Relaxed surfaces of MoY6LaSi8O28 (P1)

Miller indices refer to the conventional cell with roughly a = 10.1 Å, b = 8.1 Å, c = 7.5 Å, alpha = 90.1°, beta = 68.6°, gamma = 90.2°. A slab's termination, or an adsorbate's site, needn't be the most stable one. Unless it was free, the lattice is the bulk crystal's, which may come from another functional.

A (001) slab (2 La, 2 Mo, 56 O, 16 Si and 12 Y atoms, net moment 6 μB), relaxed in r2SCAN with the first 32 atoms held:
88
Lattice="8.09 0 0 -0.0397 10.086 0 0 0 29.2798" pbc="T T F"
O 5.622 1.005 12.196
O 6.082 5.872 12.313
O 1.978 0.333 12.478
O 1.983 5.404 12.465
Y 8.014 4.429 12.908
Y 4.097 4.491 12.891
Mo 0.013 9.404 12.865
Y 4.068 9.462 12.882
O 6.17 8.398 13.286
O 6.057 3.32 13.391
Si 6.035 1.724 13.605
Si 6.123 6.829 13.7
O 7.465 1.059 14.002
O 7.435 6.204 14.395
O 4.764 6.309 14.404
O 4.846 1.115 14.498
O 0.655 8.881 14.781
O 0.653 3.788 14.927
O 3.344 3.956 14.878
O 3.316 8.892 14.874
Si 1.965 8.318 15.538
Si 2.052 3.317 15.585
O 2.117 1.754 15.914
O 1.981 6.761 15.923
La 8.065 0.687 16.29
Y 3.974 0.52 16.395
Y 0.031 5.591 16.413
Y 3.963 5.655 16.386
O 6.037 4.641 16.726
O 5.968 9.652 16.806
O 2.035 4.212 16.998
O 1.923 9.233 16.958
O 3.361 1.434 7.967
O 0.643 6.312 7.953
O 3.404 6.112 8.084
O 0.594 0.925 8.187
Si 2.129 0.622 8.569
Si 1.957 5.632 8.573
O 2.289 9.118 8.861
O 1.879 4.043 8.958
La 0.092 8.118 9.238
Y 3.85 2.909 9.496
Y 3.937 7.71 9.517
Y 0.094 2.695 9.555
O 6.016 1.931 9.757
O 6.078 6.928 9.811
O 2.103 1.462 10.089
O 1.945 6.53 10.057
O 4.83 9.599 10.362
O 7.387 4.624 10.527
O 4.672 4.76 10.551
Si 6.035 0.576 10.662
Si 6.082 5.553 10.654
O 7.479 10.011 10.816
Si 1.994 1.747 11.717
Si 1.964 6.805 11.681
O 0.633 2.611 11.784
O 3.366 7.619 11.811
O 0.632 7.708 11.82
O 3.319 2.658 11.877
O 4.787 2.307 17.419
O 7.376 7.427 17.447
O 4.633 7.441 17.527
Si 6.017 8.275 17.598
Si 6.006 3.333 17.657
O 7.469 2.591 17.761
Si 1.942 9.536 18.63
O 3.355 0.289 18.749
Si 1.945 4.505 18.674
O 0.588 5.377 18.736
O 0.632 0.328 18.756
O 3.271 5.403 18.868
O 5.612 3.797 19.147
O 6.06 8.556 19.215
O 1.951 8.136 19.449
O 1.934 3.074 19.451
Mo 8.017 2.124 19.754
Y 4.147 2.182 19.824
Y 7.89 7.235 19.817
Y 4.135 7.308 19.837
O 6.188 1.018 20.219
O 6.01 5.988 20.516
Si 5.988 4.351 20.686
Si 6.094 9.517 20.668
O 7.458 3.679 20.906
O 7.444 8.863 21.223
O 4.658 9.012 21.176
O 4.742 3.621 21.388

A (101) slab (2 La, 2 Mo, 56 O, 16 Si and 12 Y atoms, net moment 6 μB), relaxed in r2SCAN with the first 33 atoms held:
88
Lattice="8.09 0 0 -0.0191 10.1275 0 0 0 29.1664" pbc="T T F"
Si 6.071 9.559 12.114
O 1.983 0.586 12.273
O 6.029 0.995 12.45
O 6.077 6.069 12.551
Y 3.995 1.971 12.808
La -0.004 2.165 12.846
Y 8.035 7.207 12.962
Y 4.117 7.263 12.992
O 2.137 3.197 13.307
O 2.004 8.219 13.311
O 6.102 8.664 13.521
Si 2.003 9.785 13.677
O 0.674 5.353 13.988
Si 2.073 4.559 14.142
O 3.364 5.509 14.068
O 3.408 0.162 14.339
O 0.683 0.182 14.414
O 4.798 2.595 14.753
O 7.486 2.537 15.212
Si 6.144 8.406 15.187
O 4.784 7.544 15.34
O 7.455 7.473 15.262
Si 6.033 3.142 15.626
O 2.055 4.238 15.784
O 6.058 4.736 15.88
O 6.191 9.829 15.964
Y 0.052 5.642 16.307
Y 3.984 5.707 16.33
Mo 0.053 0.722 16.351
Y 4.108 0.752 16.403
O 1.978 1.725 16.767
O 2.001 6.828 16.755
O 5.622 2.407 17.024
O 4.756 5.097 7.91
O 7.516 5.206 8.342
O 7.498 0.154 8.45
O 4.811 0.203 8.636
Si 6.025 5.824 8.573
Si 6.183 0.95 8.718
O 6.038 7.452 8.725
O 2.024 7.238 8.839
O 6.211 2.51 9.082
Y 0.094 8.394 9.369
Y 3.929 8.421 9.42
Mo 0.014 3.664 9.505
Y 4.095 3.77 9.578
O 1.94 4.608 9.747
O 2.015 9.696 9.809
O 5.684 5.294 10.122
Si 1.964 6.216 10.121
O 0.692 1.879 10.488
O 3.338 1.869 10.529
Si 2.013 0.952 10.609
O 3.323 6.592 10.95
O 0.616 6.68 10.906
O 7.42 9.055 11.397
O 7.492 4.012 11.454
O 4.701 8.994 11.451
Si 6.06 4.793 11.603
O 4.871 3.728 11.82
Si 1.972 3.306 17.176
O 3.331 9.085 17.405
O 0.667 9.175 17.398
Si 1.964 8.226 17.508
O 0.586 3.853 17.791
O 3.284 3.868 17.945
O 7.466 6.266 18.343
O 7.452 1.147 18.355
O 4.738 6.372 18.368
Si 6.019 1.893 18.541
O 4.847 0.801 18.764
O 1.959 7.923 19.135
Si 6.14 6.69 19.173
O 6.02 3.17 19.506
O 6.134 8.273 19.586
Y 4.026 9.01 19.579
Y 7.943 4.367 19.813
La 0.109 9.456 19.84
Y 4.113 4.652 19.933
O 1.845 5.408 20.272
O 6.126 5.637 20.42
O 2.429 0.347 20.453
Si 1.986 6.994 20.601
Si 2.247 1.902 20.723
O 0.762 2.412 20.665
O 3.439 2.854 21.02
O 3.52 7.296 20.979
O 0.746 7.74 21.278

A (1-10) slab (2 La, 2 Mo, 56 O, 16 Si and 12 Y atoms, net moment 6 μB), relaxed in r2SCAN with the first 40 atoms held:
88
Lattice="7.4776 0 0 -3.6605 12.3748 0 0 0 28.4546" pbc="T T F"
O -0.037 5.737 11.897
O 3.854 5.74 11.912
O -1.816 12.339 12.188
Si 0.189 0.192 12.434
Si 3.494 0.19 12.439
O -0.277 8.385 12.509
Y 3.804 3.547 12.61
O 4.083 8.393 12.594
O 1.897 7.331 12.698
Y 1.945 9.657 12.699
Y -1.844 9.903 12.747
Y 0.013 3.621 12.827
Si 0.325 6.946 12.904
Si 3.47 6.941 12.913
O 0.255 11.119 13.025
O 3.593 11.099 12.951
O -0.021 1.389 13.48
O 3.742 1.395 13.475
O 2.086 4.06 13.958
O 5.447 4.082 14.035
O 0.164 6.543 14.472
O 3.593 6.589 14.496
O 1.927 9.152 15.036
O -1.815 9.366 14.967
O 0.049 3.452 15.323
Si 5.883 3.685 15.539
Si 1.692 3.767 15.494
O 2.208 11.853 15.502
O -1.944 11.982 15.485
Y 3.799 0.781 15.734
La -1.893 7.091 15.725
Y 0 1.007 15.765
Mo 1.897 7.065 15.792
O 5.455 2.197 15.963
O 2.178 2.32 16.014
Si 1.739 10.405 16.049
Si -1.542 10.521 16.04
O 0.099 10.727 16.265
O 1.902 4.987 16.545
O 5.619 4.839 16.614
O -1.788 10.273 8.154
O 1.949 10.647 8.294
O 1.814 2.148 8.971
O 5.613 1.845 9.08
O 0.198 8.659 9.125
Si -1.418 9.159 9.24
Si 1.729 9.314 9.246
O 5.926 4.72 9.304
O -1.97 7.587 9.336
O 2.555 7.916 9.315
O 1.743 4.967 9.361
La -1.924 12.256 9.462
Y 3.835 6.15 9.68
Y -0.046 6.257 9.696
Mo 1.926 12.137 9.699
Si 5.421 3.219 9.863
Si 2.135 3.422 9.855
O 3.791 3.686 10.009
O -1.654 10.018 10.599
O 1.842 10.201 10.63
O 3.999 0.45 10.911
O 7.161 0.39 10.898
O 1.721 3.246 11.422
O 5.811 3.178 11.451
O 0.255 7.448 17.022
O 3.5 7.433 17.077
O -1.95 10.284 17.61
O 2.11 10.31 17.651
O 0.184 0.517 17.829
O 3.658 0.559 17.827
O -1.842 6.944 18.411
Si -0.185 7.277 18.592
Si 3.98 7.271 18.638
Y 1.912 4.273 18.742
Y 0.106 10.75 18.726
Y 5.632 4.461 18.819
Y 3.816 10.75 18.946
O -0.268 2.92 19.041
O 3.553 5.744 19.146
O 0.267 5.767 19.117
Si 0.339 1.377 19.206
Si 3.483 1.352 19.236
O 4.142 2.874 19.194
O 1.914 1.938 19.374
O 0.047 8.636 19.386
O 3.78 8.593 19.494
O 3.756 0.072 20.188
O -0.021 0.207 20.245

A (011) slab (2 La, 2 Mo, 56 O, 16 Si and 12 Y atoms, net moment 6 μB), relaxed in r2SCAN with the first 30 atoms held:
88
Lattice="10.0861 0 0 2.7622 10.6802 0 0 0 26.3287" pbc="T T F"
Si 6.837 0.861 11.191
O 5.383 8.337 11.405
O 10.44 8.34 11.477
Y 5.671 4.253 11.817
Y 10.623 4.266 11.819
Y 7.192 9.598 11.818
Mo 12.166 9.488 11.856
Si 9.548 7.213 12.215
Si 4.51 7.259 12.228
O 1.061 0.058 12.281
O 6.206 0.321 12.572
O 8.159 7.745 12.826
O 3.088 7.772 12.82
O 2.323 4.293 13.093
O 7.455 4.468 13.144
O 10.363 6.248 13.222
O 5.391 6.36 13.236
O 4.649 2.905 13.425
O 9.66 2.995 13.454
O 11.641 10.252 13.726
O 6.547 10.363 13.823
Si 3.316 3.522 14.097
Si 8.293 3.493 14.119
La 0.687 1.094 14.406
Y 5.591 1.118 14.548
Y 2.122 6.424 14.512
Y 7.237 6.423 14.525
O 7.447 2.358 14.883
O 3.745 4.823 14.983
O 2.587 2.497 15.129
O 9.597 0.114 8.045
O 4.779 0.292 7.977
O 4.412 8.874 8.057
O 9.541 9.017 8.188
O 8.957 5.971 8.473
O 3.734 6.067 8.574
Si 8.243 9.734 8.737
Si 3.312 9.776 8.747
La 10.755 7.338 9.048
Y 5.44 7.402 9.256
Y 4.539 1.781 9.478
Y 9.554 1.754 9.455
O 7.226 8.733 9.524
O 1.345 0.299 9.629
Si 8.363 5.299 9.788
Si 3.322 5.266 9.882
O 2.551 8.853 9.897
O 8.952 3.785 10.044
O 4 3.794 10.069
O 6.779 5.453 10.102
O 1.753 5.329 10.228
O 8.689 10.635 10.155
O 6.334 2.349 10.777
O 8.425 0.619 10.983
O 1.11 2.328 10.954
O 9.238 6.12 10.997
O 3.398 0.844 11.11
Si 1.787 0.861 11.087
O 4.218 6.08 11.073
Si 11.079 9.77 15.14
Si 6.065 9.737 15.212
O 8.623 4.579 15.331
O 9.506 9.956 15.415
O 4.491 9.811 15.482
O 6.697 8.298 15.597
O 11.616 8.3 15.586
O 9.217 0.032 16.145
O 4.165 0.03 16.203
O 11.139 5.125 16.174
O 6.057 5.256 16.216
O 9.015 6.882 16.296
Si 4.451 5.35 16.413
O 3.838 6.863 16.401
Si 9.567 5.35 16.543
O 0.559 1.962 16.762
O 5.549 1.985 16.782
Y 3.23 8.855 16.966
Y 8.379 8.894 16.958
Mo 2.241 3.211 17.086
Y 7.317 3.34 17.08
Si 4.537 0.991 17.581
Si 9.618 0.97 17.56
O 3.819 4.426 17.555
O 8.941 4.667 17.83
O 8.305 1.7 18.036
O 3.194 1.713 18.051
O 2.955 10.431 18.38
O 7.983 10.458 18.401
